Relaxed crystal structures

In2Se2S (I41md), relaxed in r2SCAN:
{"group": "I4_1md", "cell": {"a": 7.487, "c": 12.148}, "sites": [["In", "8b", 0, 0.2383, 0], ["Se", "8b", 0, 0.2428, 0.2144], ["S", "4a", 0, 0, 0.634]]}

In2Se2S (R3m), relaxed in r2SCAN:
{"group": "R3m", "cell": {"a": 4.015, "c": 29.299}, "sites": [["Se", "3a", 0, 0, 0], ["In", "3a", 0, 0, 0.7084], ["S", "3a", 0, 0, 0.7908], ["In", "3a", 0, 0, 0.5102], ["Se", "3a", 0, 0, 0.2227]]}

InSe3 (P1), relaxed in r2SCAN:
{"group": "P1", "cell": {"a": 4.136, "b": 7.141, "c": 9.109, "alpha": 69.63, "beta": 78.56, "gamma": 77.76}, "sites": [["In", "1a", 0, 0, 0], ["In", "1a", 0.4354, 0.7194, 0.3827], ["Se", "1a", 0.0297, 0.6468, 0.2173], ["Se", "1a", 0.0561, 0.0265, 0.7075], ["Se", "1a", 0.2988, 0.4944, 0.6714], ["Se", "1a", 0.3299, 0.1031, 0.3395], ["Se", "1a", 0.3968, 0.2094, 0.0585], ["Se", "1a", 0.8337, 0.7392, 0.7191]]}
